Relaxed point defects in Sc3Al5O12 (Ia-3d)

Each is one defect in a periodic cell, named by the atoms that it adds and removes. Nearby atoms may have rearranged, and its site needn't be the most stable one. Unless it was free, the lattice is the bulk crystal's, which may come from another functional.

O in place of one Al atom (Al19O49Sc12, charge +2, atomic moments summing to 0.9 μB), loosely relaxed in r2SCAN:
80
Lattice="5.8353 5.8353 -5.8353 5.8353 5.8353 5.8353 5.8353 -5.8353 -5.8353" pbc="T T T"
O 11.357 0.687 -9.885
Al 10.185 0.012 -8.758
Al 8.761 2.923 -8.707
O 12.916 2.288 -8.421
O 9.047 1.155 -8.092
Al 11.707 2.938 -7.296
O 8.116 3.25 -6.969
O 7.61 -0.331 -6.434
O 6.436 -4.01 -6.189
O 11.109 1.701 -6.218
O 12.191 4.115 -6.07
Sc 8.763 1.436 -5.912
Al 8.773 -1.469 -5.802
Al 5.865 0.01 -5.78
Al 8.751 4.412 -5.83
Sc 14.613 4.395 -5.801
O 6.526 1.76 -5.473
O 9.979 -0.355 -5.216
O 7.586 5.583 -5.216
O 13.312 6.163 -5.149
O 8.207 -2.682 -4.652
O 13.958 2.593 -4.725
O 9.486 3.285 -4.707
Sc 5.865 -2.888 -4.39
Sc 11.735 2.755 -4.423
Al 5.886 2.97 -4.388
O 12.088 0.612 -4.153
O 6.179 -0.684 -4.063
O 11.152 5.496 -3.979
O 8.445 1.09 -3.672
O 14.9 4.711 -3.612
O 9.191 6.843 -3.57
O 7.13 3.625 -3.317
O 4.71 2.366 -3.24
O 12.84 8.149 -3.239
Al 8.801 2.758 -3.134
O 10.067 5.804 -3.102
Sc 10.248 -0.046 -2.988
Al 14.567 2.987 -2.97
Sc 7.224 5.865 -2.989
Al 8.799 -2.846 -2.872
Al 7.306 -0.005 -2.926
Sc 4.404 0.055 -2.9
Sc 13.053 5.893 -2.877
O 10.549 2.178 -2.689
O 12.759 3.625 -2.68
O 4.703 -2.314 -2.61
O 8.446 -1.133 -2.252
O 2.594 1.24 -2.306
O 6.149 0.635 -1.788
O 5.532 5.174 -1.807
O 11.467 6.612 -1.635
Sc 5.733 2.992 -1.48
Al 11.602 2.976 -1.507
O 8.766 3.498 -1.456
Sc 11.675 8.78 -1.466
O 7.865 2.304 -1.248
O 3.513 3.302 -1.217
O 9.445 8.469 -1.172
O 7.723 6.103 -0.761
O 4.038 -0.269 -0.685
O 9.877 0.345 -0.557
O 11.018 4.149 -0.331
Sc 2.88 1.491 -0.152
Al 5.771 0.073 -0.061
Al 5.9 5.8 -0.051
Al 8.796 7.308 -0.06
Al 11.647 0.05 -0.018
Al 8.701 1.425 0.101
O 5.15 1.836 0.245
O 6.551 4.074 0.314
Sc 8.808 4.508 0.311
O 11.061 9.951 0.317
O 9.934 6.227 0.736
O 9.338 2.624 1.17
Al 5.847 2.922 1.438
O 8.469 4.703 2.39
O 4.692 3.569 2.582
Al 7.307 5.878 2.944
O 6.128 5.272 4.063

O in place of one Al atom (Al19O49Sc12, charge +4, atomic moments summing to 0.9 μB), loosely relaxed in r2SCAN:
80
Lattice="5.8353 5.8353 -5.8353 5.8353 5.8353 5.8353 5.8353 -5.8353 -5.8353" pbc="T T T"
O 11.363 0.711 -9.876
Al 10.208 0.003 -8.761
Al 8.76 2.922 -8.682
O 12.938 2.285 -8.417
O 9.063 1.143 -8.09
Al 11.718 2.944 -7.29
O 8.122 3.269 -6.946
O 7.526 -0.355 -6.487
O 6.455 -4.01 -6.184
O 11.104 1.704 -6.22
O 12.199 4.136 -6.063
Sc 8.797 1.444 -5.947
Al 5.833 -5.769 -5.825
Al 8.733 -1.469 -5.821
Al 5.804 -0.023 -5.778
Al 8.776 4.44 -5.821
Sc 14.6 4.397 -5.817
O 6.373 1.741 -5.643
O 9.949 -0.352 -5.258
O 7.637 5.629 -5.167
O 13.315 6.19 -5.149
O 13.942 2.592 -4.734
O 9.513 3.297 -4.717
O 8.229 -2.704 -4.65
Sc 5.873 -2.921 -4.36
Sc 11.732 2.763 -4.428
Al 5.876 2.925 -4.421
O 6.157 -0.691 -4.087
O 12.055 0.597 -4.143
O 11.198 5.448 -3.894
O 8.408 1.088 -3.756
O 14.882 4.725 -3.61
O 4.696 2.346 -3.264
O 7.127 3.566 -3.325
O 9.294 6.73 -3.324
Al 8.786 2.727 -3.201
O 12.828 8.125 -3.192
Al 7.295 -0.002 -2.962
Sc 10.232 -0.041 -3
Al 14.563 2.969 -2.989
Sc 7.218 5.864 -2.962
Al 8.803 -2.804 -2.857
Sc 4.394 0.043 -2.89
Sc 13.144 5.853 -2.904
O 10.283 5.839 -2.843
O 10.508 2.174 -2.665
O 12.767 3.602 -2.693
O 4.71 -2.315 -2.604
O 8.442 -1.101 -2.261
O 2.592 1.235 -2.309
O 6.191 0.699 -1.803
O 5.546 5.151 -1.815
O 11.209 6.515 -1.826
Al 11.626 2.943 -1.523
Sc 5.676 2.986 -1.489
O 8.783 3.584 -1.503
Sc 11.684 8.92 -1.47
O 8.049 2.37 -1.29
O 3.513 3.312 -1.237
O 9.448 8.514 -1.155
O 7.71 6.09 -0.751
O 4.069 -0.259 -0.7
O 9.888 0.343 -0.547
O 10.977 4.122 -0.378
Sc 2.887 1.501 -0.186
Al 5.795 0.102 -0.097
Al 5.879 5.792 -0.054
Al 8.795 7.318 -0.073
Al 8.74 1.416 0.144
O 5.133 1.824 0.263
O 6.56 4.048 0.31
O 11.09 9.986 0.347
Sc 8.726 4.521 0.391
O 9.899 6.197 0.727
O 9.331 2.648 1.182
Al 5.851 2.901 1.453
O 8.446 4.699 2.424
O 4.699 3.599 2.58
Al 7.29 5.888 2.956
O 6.13 5.264 4.086

O in place of one Al atom (Al19O49Sc12, charge -2, atomic moments summing to 0.9 μB), loosely relaxed in r2SCAN:
80
Lattice="5.8353 5.8353 -5.8353 5.8353 5.8353 5.8353 5.8353 -5.8353 -5.8353" pbc="T T T"
O 11.331 0.656 -9.936
Al 10.241 -0.012 -8.752
O 12.806 2.304 -8.455
O 9.085 1.143 -8.118
Al 11.66 2.9 -7.311
O 8.103 3.232 -6.991
O 7.598 -0.314 -6.396
O 12.368 4.081 -6.27
O 6.484 -4.108 -6.173
O 11.018 1.767 -6.157
Al 8.766 -1.465 -5.857
Sc 8.758 1.444 -5.885
Al 8.766 4.362 -5.824
Sc 14.565 4.389 -5.833
Al 5.84 5.837 -5.825
Al 11.67 5.806 -5.842
Al 5.841 -0.091 -5.745
O 6.363 1.733 -5.627
O 9.927 -0.322 -5.232
O 7.591 5.481 -5.216
O 13.444 6.167 -5.227
O 8.06 -2.533 -4.696
O 13.959 2.593 -4.67
O 9.395 3.224 -4.678
Sc 5.809 -3.008 -4.368
Al 5.808 2.876 -4.42
Sc 11.645 3.042 -4.373
O 11.507 5.05 -4.179
O 11.977 0.597 -4.083
O 6.119 -0.619 -4.027
O 8.957 7.082 -3.671
O 8.414 1.169 -3.619
O 14.933 4.656 -3.568
O 4.666 2.253 -3.261
O 6.978 3.478 -3.298
O 12.792 8.083 -3.206
Sc 13.087 5.727 -3.097
Al 8.711 -2.881 -2.958
Sc 10.199 0.024 -2.962
Sc 4.344 -0.037 -2.895
Al 7.281 0.039 -2.917
Al 2.922 2.885 -2.915
Al 8.742 2.929 -2.92
Sc 7.525 5.817 -2.906
Al 14.569 8.726 -2.928
O 4.649 -2.309 -2.603
O 10.501 2.272 -2.587
O 12.86 3.524 -2.552
O 8.44 -1.106 -2.342
O 2.602 1.139 -2.303
O 8.938 4.595 -2.158
O 10.569 6.957 -2.021
O 6.134 0.645 -1.759
O 5.535 5.169 -1.763
O 11.48 6.013 -1.773
Sc 5.853 2.913 -1.481
Sc 11.659 8.883 -1.497
Al 11.665 2.91 -1.45
O 8.064 2.493 -1.193
O 3.576 3.219 -1.158
O 9.262 8.585 -1.146
O 4.085 -0.354 -0.656
O 9.926 0.315 -0.652
O 7.576 6.201 -0.623
O 11.049 3.996 -0.232
Sc 8.748 4.382 -0.142
Al 8.77 1.45 -0.018
Al 5.845 5.834 -0.014
Al 8.769 7.317 -0.036
Sc 2.947 1.441 0.114
O 5.201 1.733 0.313
O 6.48 4.048 0.316
O 11.035 9.922 0.319
O 9.906 6.139 0.594
O 9.351 2.586 1.152
Al 5.818 2.885 1.459
O 8.419 4.652 2.318
O 4.66 3.612 2.558
Al 7.289 5.831 2.905
O 6.155 5.193 4.076

Sc in place of one O atom (Al20O47Sc13, charge +1), loosely relaxed in r2SCAN:
80
Lattice="5.8353 5.8353 -5.8353 5.8353 5.8353 5.8353 5.8353 -5.8353 -5.8353" pbc="T T T"
Al 11.602 -0.016 -11.569
O 11.315 0.76 -9.922
Al 10.181 0.05 -8.815
Al 8.698 2.965 -8.681
O 12.857 2.347 -8.464
O 9.069 1.173 -8.062
Al 11.773 2.862 -7.212
O 8.021 3.232 -6.91
O 7.414 -0.311 -6.571
O 6.533 -4.21 -6.31
Al 11.27 -0.178 -6.05
O 12.303 4.082 -6.075
O 11.558 1.567 -5.972
Al 8.593 -1.441 -5.921
Sc 8.448 1.477 -5.804
Al 8.768 4.368 -5.792
Sc 14.591 4.361 -5.818
Al 11.696 5.873 -5.791
O 6.342 1.727 -5.507
O 9.708 -0.232 -5.307
O 7.581 5.498 -5.176
O 13.435 6.177 -5.147
O 9.471 3.132 -4.776
O 8.012 -2.564 -4.74
Sc 5.787 -2.905 -4.315
Al 5.814 2.919 -4.342
Sc 11.651 2.953 -4.326
O 6.12 -0.696 -4.047
O 11.396 5.305 -3.993
O 8.328 1.172 -3.626
O 14.889 4.69 -3.562
O 9.104 7.082 -3.628
O 7.031 3.541 -3.29
O 4.729 2.255 -3.169
O 12.753 8.118 -3.17
Al 8.751 -2.81 -3.018
Al 8.744 2.863 -2.994
Sc 7.334 5.847 -2.977
Sc 13.18 5.783 -2.991
Al 7.246 0.007 -2.918
Al 2.989 2.911 -2.943
Al 10.162 5.885 -2.947
Sc 4.334 -0.055 -2.792
Sc 10.166 0.026 -2.845
O 10.474 2.233 -2.615
O 12.869 3.52 -2.645
O 9.129 4.579 -2.485
O 4.651 -2.35 -2.442
O 8.401 -1.107 -2.31
O 2.689 1.206 -2.218
O 5.503 5.187 -1.888
O 6.139 0.597 -1.722
Sc 5.89 2.836 -1.501
Al 11.694 2.846 -1.513
O 10.85 6.547 -1.482
Sc 11.645 8.861 -1.479
O 9.515 8.707 -1.304
O 8.087 2.523 -1.216
O 3.561 3.312 -1.168
O 8.019 6.238 -0.988
O 9.887 0.365 -0.577
O 4.09 -0.293 -0.527
O 11.063 3.993 -0.358
Al 9.378 7.252 -0.425
Sc 8.847 4.335 -0.313
Sc 2.93 1.502 0.021
Al 8.729 1.497 0.047
Al 11.591 5.735 0.076
O 5.322 1.856 0.301
O 6.534 4.311 0.315
O 10.96 9.951 0.481
O 9.845 6.03 0.81
O 8.442 8.3 1.01
Sc 7.637 6.315 1.075
O 9.282 2.705 1.206
Al 5.9 3.047 1.438
O 4.647 3.701 2.428
O 8.268 4.785 2.632
Al 7.134 5.983 3.434
O 5.983 5.057 4.267

Sc in place of one O atom (Al20O47Sc13, charge +3), loosely relaxed in r2SCAN:
80
Lattice="5.8353 5.8353 -5.8353 5.8353 5.8353 5.8353 5.8353 -5.8353 -5.8353" pbc="T T T"
O 11.327 0.792 -9.981
Al 10.193 0.052 -8.871
O 12.842 2.319 -8.444
O 9.076 1.17 -8.108
Al 11.777 2.867 -7.186
O 8.017 3.217 -6.899
O 6.608 -4.364 -6.555
O 7.426 -0.317 -6.581
Al 11.274 -0.139 -6.12
O 12.321 4.092 -6.057
O 11.545 1.587 -5.952
Al 8.606 -1.444 -5.912
Al 5.786 -0.086 -5.752
Sc 8.459 1.47 -5.813
Al 8.769 4.366 -5.799
Sc 14.577 4.368 -5.843
Al 17.412 5.79 -5.765
Al 11.71 5.889 -5.777
O 6.353 1.714 -5.509
O 9.731 -0.224 -5.315
O 7.575 5.495 -5.183
O 13.433 6.202 -5.139
O 7.973 -2.604 -4.77
O 9.482 3.136 -4.78
Al 5.845 2.93 -4.369
Sc 11.613 2.981 -4.336
Sc 5.734 -2.852 -4.229
O 6.12 -0.695 -4.037
O 11.41 5.313 -3.987
O 8.334 1.169 -3.612
O 14.893 4.679 -3.607
O 9.085 7.07 -3.621
O 7.044 3.553 -3.293
O 4.752 2.27 -3.207
O 12.729 8.129 -3.17
Al 8.723 -2.822 -3.012
Al 3.009 2.911 -2.972
Al 8.746 2.861 -3.03
Sc 13.205 5.783 -2.991
Sc 7.331 5.854 -3.028
Al 10.181 5.904 -2.95
Al 7.239 0.02 -2.909
Sc 4.345 -0.077 -2.764
Sc 10.134 0.001 -2.825
Al 14.498 8.814 -2.831
O 12.879 3.514 -2.69
O 10.467 2.244 -2.617
O 9.15 4.579 -2.512
O 4.653 -2.335 -2.426
O 8.379 -1.111 -2.293
O 2.789 1.227 -2.237
O 5.532 5.193 -1.938
O 6.143 0.631 -1.711
Sc 5.841 2.815 -1.55
Al 11.729 2.83 -1.547
Sc 11.618 8.847 -1.479
O 10.8 6.512 -1.436
O 9.47 8.676 -1.282
O 8.08 2.606 -1.179
O 3.601 3.331 -1.177
O 7.991 6.128 -0.908
O 9.862 0.383 -0.589
O 4.106 -0.29 -0.508
O 11.109 3.948 -0.355
Sc 9.018 4.298 -0.45
Al 9.311 7.226 -0.388
Sc 3.023 1.52 0.027
Al 8.718 1.527 0.067
O 5.304 1.893 0.295
O 6.504 4.457 0.475
O 10.945 9.941 0.46
O 9.818 5.957 0.837
O 8.364 8.187 1.032
O 9.288 2.772 1.2
Sc 7.677 6.17 1.222
Al 5.873 3.08 1.455
O 4.588 3.7 2.427
O 8.231 4.822 2.724
Al 7.13 6.139 3.652
O 5.933 5.028 4.207

Sc in place of one O atom (Al20O47Sc13, charge +5), loosely relaxed in r2SCAN:
80
Lattice="5.8353 5.8353 -5.8353 5.8353 5.8353 5.8353 5.8353 -5.8353 -5.8353" pbc="T T T"
O 11.394 0.561 -9.93
Al 10.17 -0.077 -8.863
Al 8.836 2.878 -8.754
O 12.837 2.234 -8.432
O 9.109 1.129 -8.14
Al 11.728 2.906 -7.262
O 8.221 3.427 -6.955
O 7.583 -0.277 -6.513
O 12.36 4.128 -6.157
O 6.461 -4.036 -6.116
Al 11.498 -0.036 -6.119
O 11.199 1.738 -6.02
Al 8.731 -1.421 -5.868
Sc 14.577 4.491 -5.908
Sc 8.666 1.459 -5.803
O 6.463 1.769 -5.567
Al 8.959 4.389 -5.602
O 7.596 5.518 -5.638
O 9.898 -0.258 -5.219
O 13.421 6.221 -5.19
O 8.105 -2.536 -4.677
O 13.697 2.199 -4.551
O 9.48 3.168 -4.592
Al 5.813 2.99 -4.489
Sc 5.85 -2.886 -4.373
Sc 11.636 3.201 -4.377
O 11.298 5.287 -4.157
O 6.135 -0.638 -4.141
O 14.878 4.594 -3.708
O 8.991 6.942 -3.653
O 8.392 1.162 -3.563
O 7.01 3.61 -3.372
O 4.631 2.296 -3.35
O 12.853 8.191 -3.183
Sc 4.464 0.02 -3.018
Al 7.252 -0.004 -2.964
Al 10.188 5.874 -2.96
Al 8.696 -2.922 -2.937
Sc 10.057 -0.066 -2.86
Al 8.701 2.881 -2.939
Al 14.533 2.899 -2.922
Sc 7.266 5.841 -2.872
Sc 13.121 5.886 -2.933
O 10.702 2.062 -2.731
O 4.735 -2.317 -2.583
O 12.811 3.651 -2.635
O 8.373 -1.149 -2.278
O 9.12 4.633 -2.346
O 2.535 1.094 -2.214
O 6.128 0.677 -1.816
O 5.444 5.048 -1.843
O 11.291 6.508 -1.783
Al 2.041 -0.628 -1.622
Sc 5.744 2.819 -1.627
Al 11.704 2.872 -1.514
Sc 11.523 8.626 -1.501
O 8.044 2.658 -1.18
O 3.513 3.248 -1.2
O 9.316 8.469 -1.134
O 9.868 0.382 -0.676
O 7.565 6.09 -0.72
O 4.085 -0.272 -0.643
O 11.03 4.088 -0.43
Sc 8.953 4.358 -0.219
Al 11.671 5.833 -0.052
Al 8.71 7.271 -0.086
Al 5.868 0.111 -0.041
Al 11.59 0.092 -0.023
Al 8.708 1.533 0.002
Sc 2.907 1.588 0.041
O 11.06 9.969 0.138
O 5.319 1.947 0.263
O 9.845 6.13 0.619
O 6.459 4.58 0.823
O 9.394 2.686 1.126
Al 5.867 3.057 1.511
Sc 7.21 6.163 2.013
O 4.597 3.51 2.632
O 8.506 4.729 2.559
O 6.174 5.402 3.735

Sc in place of one O atom (Al20O47Sc13, charge +2, atomic moments summing to 0.8 μB), loosely relaxed in r2SCAN:
80
Lattice="5.8353 5.8353 -5.8353 5.8353 5.8353 5.8353 5.8353 -5.8353 -5.8353" pbc="T T T"
O 11.321 0.801 -9.987
Al 10.193 0.07 -8.866
Al 8.664 2.975 -8.661
O 12.845 2.34 -8.453
O 9.068 1.172 -8.094
Al 11.779 2.867 -7.189
O 8.016 3.213 -6.891
O 6.618 -4.373 -6.571
O 7.419 -0.317 -6.578
Al 11.285 -0.15 -6.095
O 12.314 4.087 -6.052
O 11.542 1.589 -5.957
Al 8.601 -1.447 -5.918
Al 5.766 -0.099 -5.756
Sc 8.455 1.47 -5.799
Al 8.764 4.363 -5.791
Sc 14.588 4.359 -5.841
Al 17.428 5.788 -5.765
Al 11.703 5.878 -5.777
O 6.353 1.718 -5.504
O 9.724 -0.227 -5.327
O 7.576 5.496 -5.176
O 13.436 6.187 -5.138
O 7.969 -2.603 -4.775
O 9.476 3.14 -4.767
Al 5.842 2.927 -4.353
Sc 11.61 2.952 -4.33
Sc 5.729 -2.847 -4.234
O 6.123 -0.693 -4.036
O 11.402 5.304 -3.984
O 8.333 1.174 -3.616
O 14.892 4.692 -3.588
O 9.094 7.077 -3.625
O 7.043 3.558 -3.285
O 4.761 2.274 -3.181
O 12.726 8.123 -3.169
Al 8.729 -2.816 -3.025
Al 3.017 2.918 -2.972
Al 8.745 2.87 -2.992
Sc 13.196 5.78 -2.986
Sc 7.338 5.851 -2.995
Al 7.242 0.023 -2.907
Al 10.171 5.895 -2.942
Sc 4.338 -0.061 -2.775
Sc 10.162 0.014 -2.837
O 12.875 3.514 -2.685
O 10.467 2.249 -2.613
O 9.125 4.595 -2.487
O 4.651 -2.341 -2.426
O 8.387 -1.107 -2.302
O 2.771 1.227 -2.269
O 5.525 5.218 -1.932
O 6.139 0.613 -1.707
Sc 5.877 2.82 -1.524
Al 11.718 2.835 -1.532
O 10.825 6.533 -1.454
Sc 11.634 8.841 -1.481
O 9.498 8.691 -1.306
O 8.076 2.546 -1.2
O 3.588 3.319 -1.174
O 7.982 6.205 -0.934
O 9.878 0.375 -0.59
O 4.092 -0.29 -0.51
Al 9.339 7.248 -0.398
O 11.106 3.94 -0.331
Sc 8.894 4.322 -0.337
Sc 3.003 1.514 0.019
Al 8.726 1.51 0.06
O 5.302 1.863 0.299
O 6.503 4.352 0.358
O 10.949 9.944 0.477
O 9.847 6.006 0.831
O 8.425 8.247 1.011
O 9.27 2.738 1.22
Sc 7.679 6.204 1.184
Al 5.875 3.061 1.444
O 4.595 3.713 2.399
O 8.246 4.806 2.728
Al 7.118 6.114 3.586
O 5.949 5.013 4.217

Sc in place of one O atom (Al20O47Sc13, charge +4, atomic moments summing to 0.6 μB), loosely relaxed in r2SCAN:
80
Lattice="5.8353 5.8353 -5.8353 5.8353 5.8353 5.8353 5.8353 -5.8353 -5.8353" pbc="T T T"
O 11.406 0.557 -9.931
Al 10.18 -0.073 -8.853
Al 8.833 2.868 -8.766
O 12.853 2.249 -8.434
O 9.102 1.128 -8.154
Al 11.722 2.914 -7.282
O 8.213 3.42 -6.951
O 7.57 -0.285 -6.531
O 12.361 4.102 -6.15
O 6.451 -4.028 -6.124
Al 11.483 -0.023 -6.055
O 11.075 1.757 -6.115
Al 8.713 -1.427 -5.882
Sc 14.593 4.486 -5.928
Sc 8.689 1.459 -5.819
O 6.454 1.773 -5.574
Al 8.957 4.379 -5.607
O 7.615 5.522 -5.642
O 9.873 -0.284 -5.228
O 13.416 6.206 -5.196
O 8.101 -2.546 -4.692
O 13.737 2.243 -4.564
O 9.47 3.171 -4.585
Al 5.827 2.986 -4.475
Sc 5.853 -2.881 -4.382
Sc 11.611 3.12 -4.379
O 6.15 -0.625 -4.135
O 11.29 5.257 -4.143
O 14.876 4.603 -3.687
O 8.997 6.95 -3.657
O 8.386 1.182 -3.593
O 7.014 3.617 -3.356
O 4.652 2.298 -3.33
O 12.856 8.157 -3.19
Al 8.72 -2.897 -2.952
Sc 4.467 0.001 -3
Al 7.284 0 -2.964
Al 10.178 5.868 -2.956
Sc 10.14 0.027 -2.921
Al 8.72 2.89 -2.908
Al 14.543 2.898 -2.923
Sc 13.121 5.873 -2.941
Sc 7.259 5.867 -2.843
O 4.743 -2.317 -2.612
O 10.522 2.211 -2.597
O 12.8 3.597 -2.633
O 8.407 -1.145 -2.294
O 9.071 4.679 -2.3
O 2.556 1.089 -2.222
O 6.145 0.658 -1.809
O 5.454 5.079 -1.819
O 11.282 6.507 -1.781
Al 2.042 -0.623 -1.647
Sc 5.765 2.839 -1.599
Al 11.67 2.912 -1.481
Sc 11.538 8.651 -1.514
O 8.014 2.652 -1.167
O 3.515 3.248 -1.201
O 9.346 8.474 -1.154
O 4.095 -0.311 -0.662
O 9.868 0.373 -0.659
O 7.533 6.164 -0.652
O 11.015 4.115 -0.388
Sc 8.884 4.36 -0.18
Al 8.743 7.301 -0.083
Al 5.867 0.074 -0.038
Al 11.597 0.083 -0.045
Al 8.705 1.521 -0.008
Sc 2.928 1.577 0.032
Al 11.666 5.845 -0.045
O 11.063 9.963 0.159
O 5.289 1.898 0.263
O 9.832 6.134 0.641
O 6.533 4.455 0.702
O 9.388 2.669 1.117
Al 5.883 3.017 1.487
Sc 7.277 6.157 1.945
O 4.628 3.499 2.601
O 8.515 4.681 2.571
O 6.175 5.403 3.787

Al in place of one O atom (Al21O47Sc12, charge +1), loosely relaxed in r2SCAN:
80
Lattice="5.8353 5.8353 -5.8353 5.8353 5.8353 5.8353 5.8353 -5.8353 -5.8353" pbc="T T T"
O 11.333 0.653 -9.959
Al 10.218 0.003 -8.786
Al 8.777 2.874 -8.738
O 12.853 2.218 -8.374
O 9.106 1.14 -8.078
Al 11.704 2.871 -7.222
O 8.087 3.202 -7.012
O 7.601 -0.316 -6.445
O 6.505 -4.107 -6.2
O 12.286 4.078 -6.083
O 11.177 1.668 -5.992
Al 8.688 4.382 -5.895
Sc 14.621 4.387 -5.852
Al 8.728 -1.484 -5.833
Al 5.882 -0.061 -5.808
Sc 8.659 1.439 -5.795
O 6.48 1.736 -5.486
O 9.916 -0.361 -5.209
O 7.557 5.512 -5.222
O 13.454 6.15 -5.217
O 8.076 -2.608 -4.681
Al 12.679 1.536 -4.741
O 9.213 3.266 -4.673
Sc 5.842 -2.93 -4.366
Al 5.826 2.909 -4.376
Sc 11.227 3.431 -4.205
O 11.335 5.475 -4.052
O 6.181 -0.703 -4.048
O 8.433 1.132 -3.568
O 14.934 4.667 -3.578
O 9.038 7.004 -3.623
O 12.841 8.094 -3.255
O 4.701 2.249 -3.212
O 6.985 3.552 -3.244
Sc 7.289 5.822 -3.102
Sc 10.236 -0.071 -2.953
Sc 4.385 -0.035 -2.897
Al 7.317 -0.038 -2.913
Al 2.941 2.931 -2.907
Al 8.683 2.9 -2.881
Sc 13.148 5.834 -2.921
Al 10.171 5.945 -2.849
O 10.438 2.369 -2.562
O 12.832 3.671 -2.597
O 4.697 -2.357 -2.535
O 8.441 -1.203 -2.267
O 2.596 1.131 -2.309
O 9.014 4.772 -2.216
O 6.18 0.615 -1.764
O 5.57 5.202 -1.836
O 11.335 6.485 -1.686
Sc 5.866 2.825 -1.495
Al 11.708 2.899 -1.482
Sc 11.693 8.742 -1.487
O 9.483 8.404 -1.263
O 8.108 2.577 -1.157
O 3.541 3.245 -1.171
O 9.927 0.311 -0.671
O 4.072 -0.347 -0.636
O 11.066 4.033 -0.308
O 7.583 6.279 -0.285
Al 5.736 5.596 -0.118
Al 9.057 7.25 -0.093
Al 5.857 0.041 -0.023
Al 11.651 -0.002 -0.039
Al 8.779 1.443 -0.018
Sc 2.913 1.458 -0.046
Sc 8.785 4.329 0.064
O 6.501 4 0.249
O 5.186 1.766 0.257
O 11.028 9.898 0.315
O 10.002 6.057 0.672
O 8.4 8.359 1.1
O 9.404 2.574 1.161
Al 5.848 2.878 1.429
O 8.479 4.622 2.304
O 4.675 3.535 2.532
Al 2.91 2.908 2.881
Al 7.266 5.754 2.892
O 6.156 5.148 4.077

Al in place of one O atom (Al21O47Sc12, charge +3), loosely relaxed in r2SCAN:
80
Lattice="5.8353 5.8353 -5.8353 5.8353 5.8353 5.8353 5.8353 -5.8353 -5.8353" pbc="T T T"
O 11.32 0.672 -9.977
Al 10.189 0.011 -8.83
Al 8.785 2.878 -8.712
O 12.874 2.209 -8.377
O 9.095 1.134 -8.051
Al 11.763 2.88 -7.216
O 8.063 3.21 -6.979
O 7.573 -0.339 -6.473
O 6.502 -4.108 -6.203
O 12.296 4.113 -6.082
Al 8.718 4.39 -5.883
Al 8.742 -1.457 -5.827
Al 5.857 -0.083 -5.818
Sc 8.548 1.453 -5.778
O 11.413 1.723 -5.836
Sc 14.601 4.413 -5.833
O 6.459 1.727 -5.49
O 9.925 -0.279 -5.237
O 7.561 5.509 -5.229
O 13.428 6.17 -5.189
O 8.09 -2.588 -4.681
Al 12.82 1.274 -4.746
O 14.11 2.473 -4.728
O 9.321 3.28 -4.676
Sc 5.836 -2.942 -4.365
Al 5.826 2.921 -4.379
Sc 11.315 3.411 -4.288
O 6.16 -0.72 -4.053
O 11.297 5.379 -4.069
O 8.413 1.14 -3.571
O 14.883 4.671 -3.594
O 9.053 7.01 -3.616
O 7.007 3.54 -3.264
O 4.686 2.266 -3.232
O 12.827 8.096 -3.243
Sc 7.293 5.807 -3.134
Al 8.747 -2.917 -2.962
Sc 10.149 -0.053 -2.867
Sc 4.398 -0.031 -2.893
Al 7.284 -0.027 -2.926
Al 2.957 2.936 -2.895
Al 8.707 2.904 -2.885
Al 10.164 5.923 -2.861
Sc 13.132 5.884 -2.905
O 10.498 2.27 -2.652
O 12.788 3.556 -2.705
O 4.704 -2.392 -2.488
O 8.425 -1.171 -2.265
O 9.042 4.725 -2.255
O 2.631 1.16 -2.244
O 5.564 5.215 -1.906
O 6.171 0.643 -1.77
O 11.318 6.489 -1.701
Sc 5.864 2.818 -1.504
Al 11.689 2.872 -1.495
Sc 11.669 8.764 -1.487
O 8.123 2.591 -1.152
O 3.563 3.286 -1.173
O 9.477 8.46 -1.247
O 9.894 0.321 -0.669
O 4.083 -0.338 -0.643
O 11.037 4.021 -0.345
O 7.641 6.185 -0.332
Al 5.685 5.588 -0.227
Al 9.077 7.258 -0.126
Al 11.64 0.007 -0.023
Al 5.843 0.064 -0.033
Sc 2.927 1.484 -0.026
Al 8.756 1.461 0.01
Sc 8.81 4.319 0.047
O 5.187 1.773 0.275
O 6.452 4.053 0.271
O 11.001 9.912 0.331
O 9.999 6.072 0.677
O 9.397 2.583 1.188
Al 5.835 2.9 1.438
O 8.482 4.633 2.354
O 4.665 3.597 2.528
Al 7.342 5.75 3.064
O 6.099 5.153 4.08
